Relaxed surfaces of Ti3AlC4 (Pm-3m)

Miller indices refer to the conventional cell with roughly a = 4.3 Å. A slab's termination, or an adsorbate's site, needn't be the most stable one. Unless it was free, the lattice is the bulk crystal's, which may come from another functional.

A (100) slab with N added as an adsorbate (Al4C16NTi12), relaxed in r2SCAN with the first 16 atoms held:
33
Lattice="4.3144 4.3144 0 -4.3144 4.3144 0 0 0 21.1717" pbc="T T F"
C 0 0 5.985
C 0 4.314 5.985
C -2.157 2.157 6.151
Ti 0 2.157 6.188
C 2.157 2.157 6.151
Ti -2.157 4.314 6.188
Ti 2.157 4.314 6.188
Ti 0 6.472 6.188
Al 0 0 8.257
Ti -2.157 2.157 8.257
C 0 2.157 8.257
Ti 2.157 2.157 8.257
C -2.157 4.314 8.257
Al 0 4.314 8.257
C 2.157 4.314 8.257
C 0 6.472 8.257
Ti 0.002 2.158 10.287
Ti -2.156 4.317 10.287
Ti 2.151 4.322 10.316
Ti 0.008 6.466 10.316
C 0.031 0.031 10.43
C -2.149 2.165 10.484
C 2.155 2.155 10.464
C -0.032 4.282 10.482
Al 4.097 4.097 12.35
Al 0.179 4.493 12.447
Ti 2.301 2.301 12.519
C 2.149 4.34 12.634
Ti 2.102 6.417 12.574
C 0.026 6.464 12.634
C 0.093 1.927 13.055
C -2.387 4.408 13.055
N 0.976 0.976 13.341

A (100) slab with N added as an adsorbate (Al4C16NTi12), relaxed in r2SCAN with the first 16 atoms held:
33
Lattice="4.3144 4.3144 0 -4.3144 4.3144 0 0 0 21.1717" pbc="T T F"
C 0 0 5.985
C 0 4.314 5.985
C -2.157 2.157 6.151
Ti 0 2.157 6.188
C 2.157 2.157 6.151
Ti -2.157 4.314 6.188
Ti 2.157 4.314 6.188
Ti 0 6.472 6.188
Al 0 0 8.257
Ti -2.157 2.157 8.257
C 0 2.157 8.257
Ti 2.157 2.157 8.257
C -2.157 4.314 8.257
Al 0 4.314 8.257
C 2.157 4.314 8.257
C 0 6.472 8.257
Ti 0 2.155 10.224
Ti 0 6.469 10.315
C 0 0.042 10.447
Ti -2.154 4.314 10.433
C 0 4.281 10.439
Ti 2.155 4.314 10.433
C -2.155 6.472 10.474
C 2.155 6.471 10.474
Al 0 4.497 12.49
Al 0 8.465 12.485
C -2.146 4.286 12.605
C 2.147 4.287 12.605
Ti -2.003 6.486 12.561
C 0 6.475 12.638
Ti 2.004 6.485 12.561
N 0.001 1.567 13.471
C 0.001 2.748 13.626

A (100) slab with C added as an adsorbate (Al4C17Ti12), relaxed in RPBE with the first 16 atoms held:
33
Lattice="4.3497 4.3497 0 -4.3497 4.3497 0 0 0 21.2246" pbc="T T F"
C 0 0 5.974
C 0 4.35 5.974
C -2.175 2.175 6.141
C 2.175 2.175 6.141
Ti 0 2.175 6.191
Ti -2.175 4.35 6.191
Ti 2.175 4.35 6.191
Ti 0 6.525 6.191
Al 0 0 8.275
Ti -2.175 2.175 8.275
C 0 2.175 8.275
Ti 2.175 2.175 8.275
C -2.175 4.35 8.275
Al 0 4.35 8.275
C 2.175 4.35 8.275
C 0 6.525 8.275
Ti -0.005 2.198 10.344
Ti -2.189 4.353 10.291
Ti 2.189 4.355 10.361
Ti 0.005 6.5 10.365
C -2.171 2.177 10.52
C -0.032 4.329 10.486
C -4.308 4.373 10.485
C -2.179 6.518 10.506
Al 0.213 4.427 12.518
Al -0.109 8.403 12.471
Ti 2.115 6.354 12.645
Ti -2.044 6.634 12.603
C 2.253 4.38 12.67
C -0.028 6.415 12.717
C -0.189 2.593 13.156
C 0.506 1.51 13.557
C -2.961 4.859 13.561
